Relaxed structures from a DFT study of a Si vacancy near the interface of SiO2 on Si(001) (model 3)

They can include metastable forms and reference structures, such as a clean host or a free molecule. Learned potentials proposed many of the starting structures, and made any amorphous part.

A periodic cell (H12O138Si265), relaxed in HSE06:
415
Lattice="10.8886 10.8886 0 -10.8886 10.8886 0 0.5359 0.1607 30.0152" pbc="T T T"
O 2.355 8.693 0.006
O -2.559 2.718 0.248
O -8.118 8.194 0.15
O -2.481 13.474 0.259
H 2.231 13.683 0.534
Si -7.002 9.307 0.646
Si 3.729 9.453 0.553
Si 1.619 18.009 0.636
Si 1.274 1.283 0.717
Si -4.247 6.568 0.732
Si -6.435 14.948 0.721
Si -1.464 3.809 0.842
Si 7.375 7.384 0.773
Si 9.097 9.099 0.751
Si -3.433 12.24 0.803
Si 1.476 12.452 0.822
Si 7.275 12.462 0.795
Si -1.469 14.641 0.842
Si 4.479 15.066 0.765
Si 2.779 5.408 1.73
Si 5.408 8.202 1.847
Si 2.797 16.331 1.892
Si -5.444 8.13 1.998
Si -0.365 8.754 1.996
Si -8.081 10.921 1.986
Si -5.091 13.513 2.047
Si -2.621 16.389 1.954
Si 0.045 19.099 1.993
Si -2.673 5.415 2.051
Si -2.229 10.565 2.095
Si 8.28 10.838 2.119
Si 2.789 10.981 2.067
Si 5.71 13.644 2.132
Si 0.068 2.655 2.16
Si -0.023 13.501 2.239
Si 4.139 6.693 3.188
Si 1.574 4.091 3.272
Si -1.267 6.911 3.257
Si -3.947 9.472 3.315
Si 6.744 9.543 3.334
Si -6.645 12.255 3.319
Si 1.463 14.961 3.345
Si -9.463 9.568 3.357
Si 1.386 9.602 3.38
Si 4.217 12.293 3.393
Si -3.93 15.019 3.4
Si 4.132 17.646 3.379
Si -1.22 17.654 3.363
Si -3.927 4.11 3.54
Si 9.634 12.176 3.494
Si -1.289 12.128 3.587
Si 0.145 5.465 4.583
Si 2.813 8.122 4.582
Si 8.213 8.158 4.644
Si 5.521 5.48 4.681
Si -2.642 8.129 4.736
Si -5.322 10.861 4.671
Si -8.046 13.598 4.689
Si 2.838 13.644 4.738
Si 0.132 16.323 4.742
Si 2.781 19.051 4.702
Si 5.524 10.909 4.773
Si -2.625 13.626 4.783
Si 8.305 13.58 4.819
Si 5.52 16.351 4.79
Si 0.122 21.746 4.814
Si 0.147 10.88 4.892
Si -1.188 4.116 6.043
Si 1.468 6.806 6.008
Si -6.695 9.51 6.042
Si 4.13 9.496 6.026
Si -6.696 14.977 6.042
Si -3.983 6.804 6.13
Si -1.277 9.492 6.122
Si -9.384 12.246 6.09
Si -4.002 12.241 6.08
Si 6.902 12.245 6.135
Si 1.503 12.282 6.147
Si -1.219 14.953 6.107
Si 4.179 14.982 6.129
Si -3.988 17.691 6.057
Si 1.466 17.694 6.099
Si -1.305 20.377 6.068
Si 0.138 2.732 7.43
Si -2.585 5.419 7.427
Si 2.825 5.449 7.4
Si 0.114 8.127 7.423
Si 5.53 8.174 7.406
Si -8.047 10.869 7.428
Si 2.839 10.867 7.446
Si -5.353 13.617 7.42
Si -2.61 16.33 7.416
Si 0.076 19.038 7.431
Si -5.352 8.182 7.456
Si -2.629 10.892 7.451
Si 8.271 10.873 7.46
Si 0.122 13.616 7.494
Si 5.551 13.618 7.468
Si 2.827 16.351 7.479
Si 1.493 4.082 8.787
Si -1.234 6.777 8.788
Si 4.185 6.81 8.783
Si -3.997 9.548 8.813
Si 1.454 9.51 8.784
Si 6.881 9.527 8.795
Si -1.261 12.243 8.825
Si 4.19 12.244 8.791
Si -6.706 12.259 8.77
Si 9.644 12.256 8.795
Si -3.966 14.964 8.776
Si 1.482 14.973 8.833
Si 6.94 14.967 8.805
Si -1.254 17.668 8.791
Si 4.196 17.708 8.834
Si 1.457 20.402 8.774
Si 0.126 5.418 10.147
Si 5.569 5.444 10.134
Si -2.616 8.145 10.111
Si 8.257 8.142 10.113
Si 11.007 10.88 10.146
Si 2.822 8.174 10.156
Si -5.364 10.935 10.151
Si 0.11 10.865 10.16
Si 5.537 10.918 10.156
Si -8.034 13.614 10.151
Si -2.625 13.619 10.178
Si 2.858 13.604 10.167
Si 8.28 13.605 10.183
Si 0.111 16.322 10.163
Si 5.586 16.335 10.162
Si 2.809 19.071 10.173
Si -1.228 4.082 11.528
Si 4.229 4.085 11.511
Si -3.943 6.809 11.519
Si 1.488 6.768 11.506
Si 6.931 6.798 11.508
Si -1.279 9.489 11.478
Si 9.609 9.496 11.462
Si -6.725 9.588 11.507
Si 4.168 9.576 11.505
Si -9.388 12.239 11.493
Si 1.496 12.229 11.5
Si -4.031 12.289 11.536
Si 6.87 12.275 11.54
Si -1.241 14.974 11.531
Si 4.236 14.967 11.521
Si 1.478 17.662 11.52
Si 0.155 2.701 12.838
Si 0.06 8.088 12.819
Si -5.333 8.219 12.794
Si 5.557 8.21 12.794
Si -2.689 10.84 12.79
Si 8.21 10.832 12.8
Si 0.147 13.589 12.834
Si 0.048 18.987 12.82
Si -2.583 5.447 12.902
Si 2.898 5.444 12.874
Si -8.059 10.925 12.931
Si 2.832 10.916 12.929
Si -2.595 16.337 12.902
Si 2.895 16.33 12.873
Si -5.347 13.667 12.972
Si 5.55 13.656 12.975
Si -1.305 12.199 14.047
Si 1.42 9.437 14.118
Si 9.595 12.196 14.053
Si 1.415 20.331 14.116
Si 1.547 4.047 14.2
Si 4.265 6.885 14.189
Si -4.024 9.526 14.227
Si 6.869 9.511 14.231
Si 1.544 14.931 14.195
Si 4.262 17.773 14.181
Si -1.241 6.787 14.305
Si -3.941 15.048 14.329
Si 6.955 15.043 14.324
Si -1.255 17.68 14.305
Si -6.708 12.298 14.358
Si 4.183 12.289 14.359
Si 10.87 10.75 15.385
Si -0.02 10.757 15.373
Si 2.809 8.175 15.506
Si -2.526 13.56 15.504
Si 8.369 13.557 15.504
Si 0.199 16.274 15.546
Si 2.802 19.062 15.499
Si 0.204 5.385 15.558
Si -5.141 5.76 15.631
Si 5.752 5.766 15.644
Si -2.65 8.193 15.61
Si 8.226 8.178 15.635
Si 3.027 2.974 15.732
Si -5.321 10.906 15.653
Si 5.569 10.892 15.652
Si 3.024 13.858 15.729
O 1.041 0.861 16.132
O 1.036 11.772 16.105
Si -0.788 3.644 16.748
Si -0.797 14.543 16.746
Si 4.2 4.631 16.842
Si 4.197 15.517 16.84
Si 1.777 6.559 16.858
Si -6.894 9.631 16.863
Si 3.999 9.627 16.88
Si 9.373 9.746 16.881
Si -1.513 9.758 16.872
Si -3.64 12.048 16.905
Si 7.251 12.036 16.892
Si 1.768 17.444 16.852
Si 0.814 2.018 17.239
O 2.327 2.613 17.224
Si -3.992 7.135 17.225
Si 0.806 12.914 17.228
O 2.321 13.505 17.222
Si 6.89 7.125 17.27
O 2.994 5.605 17.399
O -2.56 10.912 17.405
O 8.33 10.907 17.407
O 2.989 16.493 17.39
H -7.803 10.561 17.586
H 3.085 10.567 17.585
H -1.196 4.037 18.108
O -5.889 14.896 18.114
H -1.217 14.946 18.099
O 4.987 14.891 18.118
O 1.055 7.213 18.161
O -0.917 8.992 18.193
O -4.149 12.899 18.203
O 6.725 12.888 18.181
O 1.034 18.08 18.156
O -0.923 19.872 18.207
Si -5.516 8.546 18.357
Si 5.356 8.533 18.395
O 0.325 1.288 18.592
O 0.314 12.162 18.569
O -3.355 4.453 18.85
Si 6.29 14.293 18.847
O -1.342 6.435 18.899
Si -0.289 7.676 18.91
Si -4.604 14.298 18.873
O -3.36 15.347 18.923
Si -0.291 18.56 18.928
O -1.355 17.329 18.965
Si -2.913 6.012 19.081
O -4.91 9.828 19.211
Si -2.925 16.907 19.158
O 5.977 9.805 19.251
O -6.109 7.525 19.506
O 4.746 7.52 19.545
Si 0.034 1.238 20.171
Si 0.04 12.132 20.152
O 0.135 8.118 20.406
O -5.093 14.022 20.371
O 5.847 14.015 20.36
O 0.168 19.01 20.41
O 9.329 12.037 20.505
O -1.55 12.076 20.506
O -3.159 6.289 20.675
Si -5.237 10.407 20.692
Si 5.658 10.383 20.735
O -10.183 10.76 20.739
O 0.692 10.756 20.724
O -6.23 11.676 20.736
O 0.69 13.47 20.75
O 0.649 2.578 20.797
O 4.696 11.675 20.772
O -3.17 17.189 20.757
Si -6.301 7.673 21.11
O -7.652 13.821 21.102
O 3.282 13.83 21.05
Si 4.555 7.661 21.152
Si -6.177 13.213 21.242
Si 4.752 13.224 21.235
O -3.851 10.899 21.333
Si 0.028 9.419 21.356
O 7.052 10.843 21.385
Si 0.06 20.303 21.371
O 1.578 4.94 21.508
O 3.044 7.226 21.517
O -5.965 9.209 21.514
O 4.9 9.199 21.549
O 1.635 15.825 21.491
O 3.075 18.125 21.464
O -1.55 9.698 21.601
O 9.37 9.677 21.634
Si -2.295 11.133 21.603
Si 8.609 11.102 21.625
Si 1.817 14.205 21.627
Si 1.772 3.322 21.674
O -5.323 6.716 21.955
O 5.527 6.698 21.998
Si -3.839 6.12 22.136
Si -3.877 17.002 22.211
Si 2.344 6.059 22.388
Si 2.406 16.955 22.351
O -3.889 4.579 22.646
O -3.936 15.449 22.682
O 0.755 9.143 22.76
O -5.627 13.352 22.759
O 5.277 13.403 22.758
O 0.807 20.021 22.764
O -2.134 11.816 23.047
O 8.788 11.811 23.056
O 1.59 13.675 23.131
O 3.583 16.171 23.138
O 1.53 2.811 23.184
O 3.478 5.227 23.187
O -3.091 6.99 23.282
O -3.18 17.844 23.413
O 1.384 6.722 23.497
O 1.468 17.599 23.484
Si -4.681 14.348 23.617
Si 6.256 14.381 23.599
H 1.932 3.266 23.928
H 2.005 14.122 23.872
Si 0.7 18.936 23.949
Si 0.685 8.093 23.979
O -0.818 18.522 24.196
O -0.829 7.743 24.344
O -3.636 13.441 24.446
O 7.282 13.452 24.425
Si -2.743 12.098 24.503
Si 8.179 12.109 24.508
Si 3.945 5.097 24.716
Si -2.294 7.213 24.668
O -5.589 15.123 24.707
O 5.381 15.192 24.698
Si 4.002 16.02 24.676
Si -2.256 18.086 24.723
O -3.638 10.815 24.967
O 7.3 10.825 24.995
H 3.374 10.287 25.115
O 4.2 6.555 25.333
O 1.384 8.733 25.273
O 2.787 15.17 25.333
O 1.318 19.545 25.292
O -2.23 5.778 25.441
O 4.186 17.449 25.394
O 2.726 4.325 25.458
O -1.482 12.357 25.477
O 9.435 12.385 25.487
O -2.145 16.689 25.55
O -2.965 8.332 25.639
O 8.13 8.405 25.701
O 5.632 8.746 25.72
O -5.452 8.882 25.745
Si -3.981 9.561 25.934
H -8.084 10.623 25.871
Si 7.014 9.556 25.967
Si 2.517 9.575 26.067
O 0.856 13.62 26.174
O 0.75 2.86 26.346
Si 4.684 7.633 26.43
Si -8.774 9.461 26.439
Si -6.328 7.716 26.455
Si -0.634 13.113 26.616
Si 2.102 14.527 26.642
Si -0.73 2.284 26.69
Si 2.065 3.69 26.79
Si -1.895 5.201 26.913
O 3.392 8.481 26.925
O -1.644 3.602 27.001
O -7.663 8.411 27.038
O 1.85 10.689 27.033
O -1.457 14.468 26.998
Si -1.892 16.039 27.012
O -3.939 10.14 27.45
O -7.746 13.551 27.411
O 3.248 13.662 27.379
O -0.619 6.017 27.47
O 6.928 10.195 27.467
O -5.554 15.004 27.483
O 5.43 15.198 27.48
O 5.441 6.798 27.603
O -5.471 6.963 27.646
O 1.654 15.711 27.625
O 1.073 20.862 27.567
O 5.489 12.454 27.728
O -0.699 16.896 27.723
O 1.729 4.889 27.828
O -3.182 5.546 27.848
O -0.373 11.975 27.759
O -5.488 12.301 27.827
O 10.322 12.082 27.884
O -3.252 16.193 27.853
Si 4.709 13.831 28.014
Si -4.748 5.604 28.113
Si -6.285 13.687 28.094
Si -4.826 16.288 28.174
Si 0.886 11.069 28.277
Si -4.7 11.068 28.541
Si 6.152 11.173 28.501
Si 0.536 5.702 28.57
Si 10.995 10.772 28.588
Si 0.573 16.406 28.596
O 0.512 9.647 28.967
O 1.051 7.081 29.216
O 9.892 9.744 29.194
O -5.757 10.134 29.343
O 5.008 10.336 29.283
O 1.348 17.609 29.338
H -3.169 18.177 29.342
O 1.63 11.97 29.383
O -3.59 11.68 29.529
O 7.202 11.824 29.529
O -0.139 4.703 29.639
H -3.101 7.378 29.564
O 4.646 14.182 29.589
O 0.035 15.31 29.643
H 2.374 2.352 29.734
O -6.442 13.96 29.671
O -4.846 5.558 29.849
O -5.043 16.172 29.774
Si 1.274 8.538 29.917
O -9.964 11.233 29.895

A periodic cell (H12O138Si265, charge -1, net moment 1 μB), relaxed in HSE06:
415
Lattice="10.8886 10.8886 0 -10.8886 10.8886 0 0.5359 0.1607 30.0152" pbc="T T T"
O 2.343 8.693 0.021
O -8.091 8.177 0.175
O -2.55 2.734 0.265
O -2.483 13.466 0.267
Si 3.723 9.448 0.566
H 2.157 13.729 0.571
Si 4.415 14.987 0.609
Si 1.648 17.974 0.637
Si 1.285 1.284 0.729
Si -6.98 9.302 0.654
Si -6.424 14.958 0.738
Si 7.378 7.389 0.787
Si 9.109 9.098 0.76
Si -3.435 12.228 0.807
Si 1.46 12.463 0.84
Si 7.262 12.478 0.78
Si -1.449 3.821 0.854
Si -3.641 7.169 0.908
Si -1.471 14.634 0.853
Si 2.788 5.414 1.75
Si 5.408 8.205 1.864
Si 2.813 16.27 1.857
Si -5.377 8.199 2.011
Si -0.378 8.748 2.021
Si -8.071 10.913 1.992
Si -2.619 16.389 1.962
Si 0.063 19.085 1.982
Si -2.584 5.475 2.067
Si -2.241 10.555 2.119
Si 8.277 10.848 2.103
Si 2.798 10.996 2.071
Si -5.086 13.509 2.058
Si 5.68 13.672 2.07
Si 0.076 2.656 2.172
Si -0.036 13.5 2.265
Si 4.146 6.699 3.207
Si 1.581 4.095 3.292
Si -1.199 6.897 3.323
Si 6.753 9.554 3.336
Si -6.639 12.254 3.335
Si 1.464 14.97 3.346
Si 4.172 17.63 3.306
Si -3.967 9.526 3.378
Si -9.454 9.559 3.354
Si 1.392 9.612 3.379
Si 4.24 12.31 3.379
Si -3.926 15.02 3.411
Si -1.209 17.656 3.364
Si -3.929 4.141 3.467
Si 9.633 12.176 3.491
Si -1.304 12.13 3.601
Si 0.194 5.475 4.641
Si 2.822 8.138 4.593
Si 8.222 8.164 4.643
Si 5.528 5.482 4.694
Si -2.628 8.141 4.741
Si -5.312 10.904 4.73
Si -8.037 13.602 4.699
Si 2.846 13.649 4.729
Si 0.141 16.327 4.748
Si 2.82 19.036 4.663
Si -2.592 2.722 4.781
Si -5.352 5.471 4.76
Si 5.532 10.925 4.771
Si -2.622 13.636 4.803
Si 0.127 21.744 4.807
Si 0.152 10.887 4.895
Si -1.185 4.117 6.04
Si 1.507 6.819 6.046
Si -6.693 9.509 6.041
Si 4.145 9.509 6.03
Si -3.974 6.808 6.121
Si -1.268 9.499 6.131
Si -9.382 12.245 6.09
Si -3.995 12.274 6.124
Si 1.513 12.29 6.145
Si 6.916 12.266 6.121
Si -6.687 14.982 6.057
Si -1.211 14.965 6.117
Si 4.194 14.994 6.11
Si -3.977 17.698 6.062
Si 1.49 17.704 6.084
Si -1.296 20.38 6.069
Si 0.139 2.733 7.429
Si -2.58 5.425 7.424
Si 2.851 5.458 7.427
Si 0.125 8.137 7.435
Si 5.54 8.183 7.41
Si -8.044 10.867 7.429
Si 2.846 10.876 7.449
Si -2.602 16.339 7.425
Si 0.094 19.042 7.424
Si -5.343 8.184 7.452
Si -2.616 10.901 7.464
Si 8.279 10.886 7.452
Si -5.348 13.64 7.452
Si 0.133 13.622 7.496
Si 5.559 13.629 7.459
Si 2.841 16.356 7.469
Si 1.498 4.085 8.788
Si -1.228 6.78 8.789
Si 4.207 6.82 8.801
Si 1.464 9.52 8.792
Si 6.893 9.54 8.793
Si -3.991 9.552 8.814
Si -6.704 12.26 8.774
Si -1.249 12.252 8.834
Si 4.201 12.255 8.787
Si 9.651 12.259 8.799
Si -3.957 14.983 8.797
Si 1.495 14.982 8.829
Si 6.947 14.974 8.804
Si -1.238 17.678 8.791
Si 4.204 17.713 8.832
Si 1.462 20.406 8.779
Si 0.132 5.422 10.149
Si -2.61 8.149 10.113
Si 8.269 8.152 10.112
Si 2.857 2.728 10.155
Si 5.583 5.457 10.156
Si 2.832 8.181 10.164
Si -5.358 10.938 10.153
Si 0.12 10.873 10.169
Si 5.545 10.926 10.155
Si -2.616 13.627 10.187
Si 2.867 13.611 10.167
Si 8.285 13.61 10.183
Si 0.122 16.328 10.164
Si 5.593 16.34 10.163
Si 2.816 19.074 10.175
Si 0.124 21.772 10.152
Si -1.223 4.086 11.53
Si -3.937 6.813 11.52
Si 1.494 6.771 11.507
Si 6.947 6.812 11.519
Si -1.273 9.493 11.48
Si 9.615 9.501 11.469
Si -6.719 9.592 11.509
Si 4.178 9.585 11.509
Si -9.383 12.242 11.499
Si 1.507 12.238 11.504
Si -4.025 12.292 11.539
Si 6.876 12.281 11.543
Si -6.654 14.977 11.515
Si -1.23 14.982 11.536
Si 4.242 14.973 11.523
Si 1.485 17.666 11.524
Si 0.159 2.705 12.842
Si 0.066 8.091 12.819
Si -5.328 8.222 12.796
Si 5.565 8.219 12.801
Si -2.684 10.843 12.792
Si 8.215 10.838 12.804
Si 0.156 13.595 12.839
Si 0.054 18.99 12.826
Si 2.902 5.447 12.878
Si -2.578 5.451 12.904
Si -8.054 10.928 12.934
Si 2.84 10.923 12.934
Si -2.584 16.343 12.909
Si 2.901 16.333 12.878
Si -5.342 13.669 12.976
Si 5.555 13.661 12.977
Si -1.299 12.202 14.048
Si 1.426 9.44 14.118
Si 9.6 12.2 14.058
Si 1.42 20.335 14.121
Si 1.551 4.05 14.204
Si 4.271 6.89 14.19
Si -4.018 9.528 14.229
Si 6.875 9.518 14.238
Si 1.55 14.935 14.203
Si 4.266 17.778 14.185
Si -1.236 6.791 14.306
Si 6.959 15.048 14.326
Si -3.935 15.051 14.33
Si -1.247 17.684 14.315
Si -6.704 12.3 14.364
Si 4.188 12.296 14.365
Si -0.015 10.758 15.372
Si 10.873 10.753 15.39
Si 2.812 8.177 15.508
Si -2.52 13.562 15.507
Si 8.373 13.562 15.508
Si 2.804 19.064 15.505
Si 0.207 5.389 15.562
Si -5.137 5.763 15.633
Si 5.755 5.766 15.646
Si -2.644 8.194 15.613
Si 8.229 8.181 15.641
Si 0.204 16.275 15.556
Si 3.028 2.975 15.738
Si -5.317 10.906 15.656
Si 5.573 10.899 15.657
Si 3.026 13.86 15.739
O 1.043 0.862 16.142
O 1.042 11.775 16.1
Si -0.786 3.649 16.752
Si 4.203 4.632 16.845
Si -0.793 14.541 16.753
Si 4.2 15.521 16.843
Si 1.781 6.562 16.861
Si -6.889 9.63 16.869
Si 4.003 9.631 16.88
Si 9.376 9.749 16.885
Si -1.507 9.759 16.875
Si -3.636 12.047 16.903
Si 7.256 12.041 16.897
Si 1.772 17.447 16.859
Si 0.814 2.023 17.245
O 2.327 2.616 17.232
Si -3.985 7.134 17.229
Si 0.808 12.908 17.232
O 2.322 13.502 17.232
Si 6.891 7.125 17.272
O 2.998 5.608 17.402
O -2.556 10.913 17.407
O 8.334 10.911 17.412
O 2.994 16.498 17.398
H -7.795 10.56 17.596
H 3.09 10.568 17.59
H -1.196 4.042 18.111
O -5.887 14.899 18.119
H -1.213 14.941 18.108
O 4.994 14.896 18.119
O 1.058 7.213 18.166
O -0.913 8.992 18.198
O -4.148 12.899 18.2
O 6.731 12.892 18.187
O 1.036 18.083 18.164
O -0.921 19.875 18.211
Si -5.509 8.543 18.36
Si 5.357 8.534 18.394
O 0.318 1.295 18.598
O 0.309 12.138 18.562
O -3.352 4.456 18.864
O -1.339 6.436 18.908
Si -0.286 7.677 18.915
Si -4.604 14.295 18.875
Si 6.292 14.296 18.853
O -3.36 15.345 18.927
Si -0.292 18.562 18.932
O -1.356 17.331 18.967
Si -2.912 6.016 19.092
O -4.909 9.826 19.216
Si -2.926 16.906 19.161
O 5.979 9.805 19.253
O -6.096 7.516 19.508
O 4.738 7.524 19.541
Si 0.032 12.121 20.146
Si 0.026 1.244 20.177
O 0.137 8.116 20.412
O -5.093 14.007 20.37
O 5.837 14.015 20.36
O 0.163 19.014 20.415
O 9.322 12.045 20.515
O -1.558 12.068 20.504
O -3.159 6.299 20.684
Si -5.243 10.401 20.697
Si 5.652 10.385 20.734
O -10.191 10.765 20.743
O 0.684 10.753 20.735
O -6.242 11.666 20.738
O 0.68 13.468 20.723
O 0.643 2.583 20.802
O 4.687 11.674 20.763
O -3.171 17.185 20.759
O 3.268 13.826 21.04
Si -6.298 7.661 21.113
Si 4.549 7.663 21.149
O -7.657 13.821 21.085
Si -6.186 13.206 21.238
Si 4.739 13.223 21.232
O -3.86 10.902 21.337
Si 0.018 9.414 21.366
O 7.044 10.849 21.385
O 1.61 15.831 21.439
O 3.073 18.119 21.449
Si 0.052 20.308 21.375
O 1.579 4.941 21.514
O 3.038 7.23 21.515
O -5.963 9.197 21.516
O 4.896 9.2 21.547
O -1.563 9.69 21.593
O 9.362 9.682 21.634
Si -2.302 11.128 21.605
Si 8.601 11.107 21.634
Si 1.8 14.213 21.603
Si 1.774 3.323 21.674
O -5.329 6.698 21.961
O 5.52 6.695 21.987
Si -3.84 6.111 22.145
Si -3.888 16.993 22.209
Si 2.385 16.945 22.318
Si 2.344 6.063 22.393
O -3.879 4.561 22.63
O -3.952 15.438 22.67
O 0.732 9.139 22.775
O -5.647 13.349 22.757
O 5.266 13.397 22.752
O 0.799 20.025 22.767
O -2.135 11.807 23.049
O 8.774 11.809 23.066
O 1.554 13.696 23.107
O 3.54 16.123 23.093
O 1.545 2.805 23.182
O 3.485 5.237 23.185
O -3.1 6.975 23.298
O -3.198 17.826 23.418
O 1.386 6.724 23.502
O 1.451 17.593 23.453
Si -4.694 14.34 23.613
Si 6.247 14.379 23.59
H 1.938 3.259 23.931
H 1.969 14.139 23.85
Si 0.686 18.925 23.939
Si 0.671 8.084 23.994
O -0.833 18.505 24.164
O -0.837 7.713 24.355
O -3.648 13.429 24.432
O 7.26 13.445 24.428
Si -2.764 12.08 24.501
Si 8.166 12.107 24.522
Si 3.967 16.015 24.637
Si 3.943 5.095 24.718
Si -2.308 7.197 24.693
O -5.593 15.118 24.706
O 5.365 15.22 24.655
Si -2.26 18.069 24.719
O -3.671 10.8 24.944
O 7.299 10.817 25.012
H 3.356 10.281 25.121
O 4.202 6.548 25.345
O 1.37 8.726 25.285
O 2.766 15.161 25.313
O 4.111 17.477 25.288
O 1.285 19.525 25.292
O 2.719 4.317 25.441
O -2.254 5.769 25.469
O -1.519 12.329 25.493
O 9.426 12.389 25.49
O -2.139 16.675 25.548
O -2.97 8.339 25.641
O 8.133 8.389 25.695
O 5.634 8.74 25.724
O -5.468 8.861 25.72
H -8.107 10.602 25.837
Si -4.008 9.551 25.926
Si 7.021 9.54 25.979
Si 2.506 9.569 26.079
O 0.807 13.627 26.119
O 0.746 2.853 26.342
Si 4.684 7.631 26.439
Si -6.355 7.681 26.405
Si -8.787 9.444 26.428
Si -0.658 13.103 26.61
Si 2.085 14.481 26.61
Si -0.736 2.283 26.698
Si 2.044 3.71 26.782
O 3.389 8.476 26.929
O -1.646 3.594 27.014
Si -1.97 5.184 26.956
O -7.676 8.394 27.009
O 1.84 10.677 27.049
O -1.489 14.45 27.002
Si -1.884 16.031 27.015
O 3.194 13.534 27.287
O -3.969 10.156 27.431
O -7.758 13.597 27.432
O 5.339 15.073 27.377
O -0.719 6.026 27.545
O -5.521 6.864 27.535
O 6.959 10.144 27.489
O -5.541 15.016 27.492
O 5.442 6.803 27.614
O 5.457 12.345 27.646
O 1.672 15.64 27.642
O 1.078 20.859 27.565
O -0.665 16.866 27.705
O 1.68 4.941 27.766
O -3.291 5.452 27.839
O -0.368 11.982 27.762
O -5.504 12.317 27.832
O 10.324 12.074 27.883
Si 4.651 13.713 27.949
O -3.239 16.216 27.859
Si -6.291 13.708 28.106
Si 6.013 16.372 28.091
Si -4.815 16.298 28.187
Si 0.883 11.073 28.294
Si -4.716 11.077 28.538
Si 6.158 11.142 28.493
Si 0.497 5.714 28.574
Si 11.004 10.77 28.592
Si 0.599 16.375 28.596
O 0.502 9.658 28.99
O 1.028 7.089 29.221
O 9.906 9.739 29.2
O -5.775 10.147 29.337
O 5.032 10.297 29.297
O 1.378 17.583 29.324
H -3.027 7.413 29.445
O 1.626 11.978 29.397
H -3.169 18.183 29.357
O -3.599 11.683 29.526
O 7.196 11.855 29.495
O 4.552 13.965 29.54
O -0.084 4.666 29.647
O -6.44 13.98 29.682
O 0.029 15.305 29.653
O 5.738 16.267 29.69
H 2.389 2.354 29.751
O -5.028 16.179 29.787
Si 1.257 8.54 29.937
O -9.95 11.24 29.892
